Relaxed crystal structures

BeAl2ThN4 (I-42m), relaxed in r2SCAN:
{"group": "I-42m", "cell": {"a": 4.686, "c": 8.623}, "sites": [["Be", "2a", 0, 0, 0], ["Th", "2b", 0, 0, 0.5], ["Al", "4d", 0, 0.5, 0.25], ["N", "8i", 0.2075, 0.2075, 0.1391]]}

Li2CrThN4 (I-42m), no spin, relaxed in r2SCAN:
{"group": "I-42m", "cell": {"a": 5.286, "c": 6.489}, "sites": [["Cr", "2a", 0, 0, 0], ["Th", "2b", 0, 0, 0.5], ["Li", "4d", 0, 0.5, 0.25], ["N", "8i", 0.1883, 0.1883, 0.1553]]}

MgAl2SnN4 (Pc), relaxed in r2SCAN:
{"group": "Pn", "cell": {"a": 6.524, "b": 5.63, "c": 5.225, "beta": 89.87}, "sites": [["Mg", "2a", 0.625, 0.8396, 0], ["Sn", "2a", 0.8772, 0.3384, 0.0053], ["Al", "2a", 0.126, 0.8279, 0.0064], ["Al", "2a", 0.3751, 0.3278, 0.0072], ["N", "2a", 0.1119, 0.8137, 0.3677], ["N", "2a", 0.3921, 0.3197, 0.3685], ["N", "2a", 0.6402, 0.849, 0.4046], ["N", "2a", 0.8593, 0.3483, 0.4034]]}

ZnAl2ZrN4 (Pc), relaxed in r2SCAN:
{"group": "Pn", "cell": {"a": 6.598, "b": 5.612, "c": 5.145, "beta": 90.16}, "sites": [["Zn", "2a", 0.625, 0.8362, 0], ["Zr", "2a", 0.8772, 0.3355, -0.0056], ["Al", "2a", 0.1262, 0.8318, 0.0024], ["Al", "2a", 0.3751, 0.3193, 0.0027], ["N", "2a", 0.111, 0.82, 0.3683], ["N", "2a", 0.391, 0.3157, 0.3698], ["N", "2a", 0.6416, 0.8482, 0.3998], ["N", "2a", 0.8586, 0.351, 0.4034]]}

ZnAl2TiN4 (Pc), relaxed in r2SCAN:
{"group": "Pn", "cell": {"a": 6.397, "b": 5.496, "c": 5.082, "beta": 90.19}, "sites": [["Zn", "2a", 0.625, 0.8332, 0], ["Ti", "2a", 0.8758, 0.3339, -0.0011], ["Al", "2a", 0.1256, 0.8292, 0.0009], ["Al", "2a", 0.3746, 0.3308, 0.0007], ["N", "2a", 0.1219, 0.8135, 0.3731], ["N", "2a", 0.3896, 0.338, 0.3733], ["N", "2a", 0.6295, 0.8408, 0.4049], ["N", "2a", 0.8602, 0.3444, 0.3768]]}

MgAl2GeN4 (Cmmm), relaxed in HSEsol:
{"group": "Cmmm", "cell": {"a": 8.201, "b": 5.818, "c": 2.887}, "sites": [["Ge", "2a", 0, 0, 0], ["Mg", "2b", 0.5, 0, 0], ["Al", "4f", 0.25, 0.25, 0.5], ["N", "4g", 0.2422, 0, 0], ["N", "4j", 0, 0.2335, 0.5]]}

ZnInAlTiN4 (Pc), relaxed in r2SCAN:
{"group": "Pn", "cell": {"a": 6.602, "b": 5.674, "c": 5.289, "beta": 89.8}, "sites": [["Zn", "2a", 0.625, 0.8383, 0], ["In", "2a", 0.8775, 0.3356, -0.0011], ["Al", "2a", 0.1274, 0.8331, 0.0008], ["Ti", "2a", 0.3762, 0.3232, 0.0013], ["N", "2a", 0.1086, 0.8267, 0.3573], ["N", "2a", 0.3915, 0.3053, 0.3637], ["N", "2a", 0.6447, 0.8532, 0.3885], ["N", "2a", 0.8606, 0.3448, 0.4098]]}
